Relaxed surfaces of CoNi3O4 (Cmmm)

Miller indices refer to the conventional cell with roughly a = 8.4 Å, b = 5.9 Å, c = 3.0 Å. A slab's termination, or an adsorbate's site, needn't be the most stable one. Unless it was free, the lattice is the bulk crystal's, which may come from another functional.

A (100) slab (3 Co, 9 Ni and 12 O atoms, net moment 3 μB), relaxed in r2SCAN with the first 8 atoms held:
24
Lattice="2.955 0 0 0 5.9036 0 0 0 24.505" pbc="T T F"
O 1.477 1.441 11.202
Co 0 2.929 11.199
O 1.477 4.416 11.197
Ni 0 5.88 11.199
Ni 1.477 1.441 13.293
O 0 2.917 13.308
Ni 1.477 4.393 13.293
O 0 5.869 13.277
Co 0 0.032 7.014
O 1.477 1.498 7.022
O 1.477 4.445 7.043
Ni 0 2.979 7.052
Ni 1.477 1.459 9.098
O 0 2.938 9.089
Ni 1.477 4.423 9.099
O 0 5.89 9.133
O 1.477 1.446 15.375
Ni 0 2.907 15.395
O 1.477 4.371 15.381
Co 0 5.861 15.396
Ni 1.477 1.409 17.438
Ni 1.477 4.358 17.437
O 0 2.886 17.45
O 0 5.838 17.472

A (021) slab (5 Co, 15 Ni and 20 O atoms, net moment 5 μB), relaxed in r2SCAN:
40
Lattice="5.9023 0 0 0.0143 5.9254 0 0 0 22.3894" pbc="T T F"
O 4.432 1.474 7.023
Co 2.981 2.962 7.019
O 1.486 4.439 7.019
O 4.445 4.44 7.043
Ni 0.02 5.921 7.049
O 1.476 1.469 7.055
Ni 0.02 2.95 7.065
Ni 2.972 5.924 7.064
O 2.944 0.001 9.112
Ni 1.462 1.472 9.103
Ni 4.408 1.473 9.095
O 2.936 2.943 9.134
O 5.873 2.937 9.115
Co 1.469 4.43 9.093
Ni 4.416 4.429 9.101
O 5.891 5.921 9.094
O 1.456 1.471 11.196
O 4.402 1.468 11.19
Ni 2.929 2.946 11.195
Ni 5.88 2.946 11.195
O 1.456 4.424 11.2
O 4.401 4.421 11.193
Ni 2.936 5.909 11.195
Co 5.887 5.909 11.195
Ni 1.442 1.463 13.288
Co 4.389 1.462 13.296
O 2.921 2.949 13.256
O 5.887 2.955 13.275
Ni 1.45 4.419 13.294
Ni 4.395 4.42 13.287
O 2.913 5.891 13.277
O 5.883 5.897 13.295
O 1.412 1.452 15.347
Ni 5.838 2.942 15.324
O 4.382 4.423 15.335
Ni 2.9 5.894 15.325
Ni 5.851 5.897 15.34
O 4.371 1.454 15.37
Co 2.877 2.931 15.371
O 1.425 4.418 15.366
